Crystal record: RbCaLuF6 (P-6)

RbCaLuF6 was derived from NaCaLuF6 (P3; itself a constructed crystal) by replacing Na by Rb.

How was it computed?
VASP relaxed the cell in PBEsol, with PBE PAW potentials (F, Ca_sv, Rb_sv, Lu), a 520 eV cutoff, Gaussian smearing of 0.02 eV. That geometry also served for the hybrid HSE06 (VASP). A copy was also relaxed with the machine-learned potential PET-MAD-S 1.6.

Computing times, on virtual CPUs of a shared Intel Xeon server
Method | k-points | One run
PBEsol (VASP) | 5×5×7 | 4.4 min on 1 CPU
r2SCAN (VASP) | 5×5×7 | 3.4 min on 2 CPUs
TM (VASP) | 5×5×7 | 3.8 min on 2 CPUs
HSE06 (VASP) | 3×3×4 | 3.2 min on 16 CPUs
PBE0-1/3 (VASP) | 3×3×4 | 3.3 min on 16 CPUs
PET-MAD-S 1.6 | n/a | under 1 s on 1 CPU
One run is the wall time to compute the 9-atom cell from scratch, at fixed geometry with those k-points, plus any analysis of its bands, orbitals and charges, which differs between methods.

An atom moved by 0.8 Å as the cell relaxed, so its bonds may not be those that it was built with.

Where are the atoms?
The crystal is hexagonal (P-6). Its primitive cell in POSCAR format:
RbCaLuF6
1.0
6.3732 0 0
-3.1866 5.5194 0
0 0 3.4311
F Rb Ca Lu
6 1 1 1
Direct
0.0672 0.6224 0.7583
0.3776 0.4447 0.7583
0.5553 0.9328 0.7583
0.4024 0.1285 0.2583
0.8715 0.2739 0.2583
0.7261 0.5976 0.2583
0 0 0.7583
0.3333 0.6667 0.2583
0.6667 0.3333 0.7583

What does the calculation predict?
Property | Method and value
Band gap (eV) | PBEsol gives 7.04, HSE06 gives 9.47
Formation energy (eV/atom) | PBEsol gives −3.726, PET-MAD-S 1.6 gives −4.045
Volume per atom (Å³) | PBEsol gives 13.41, PET-MAD-S 1.6 gives 13.48
Bulk modulus (GPa) | PBEsol gives 79, PET-MAD-S 1.6 gives 80
Harmonic-mean electron mass (m_e) | PBEsol gives 0.524
Shear modulus (GPa) | PBEsol gives 36, PET-MAD-S 1.6 gives 37

In PBEsol the gap is indirect; the valence edge is mainly F p and Lu f.

What is known of its stability?
At 0 K, PBEsol finds no imaginary vibration at the zone centre.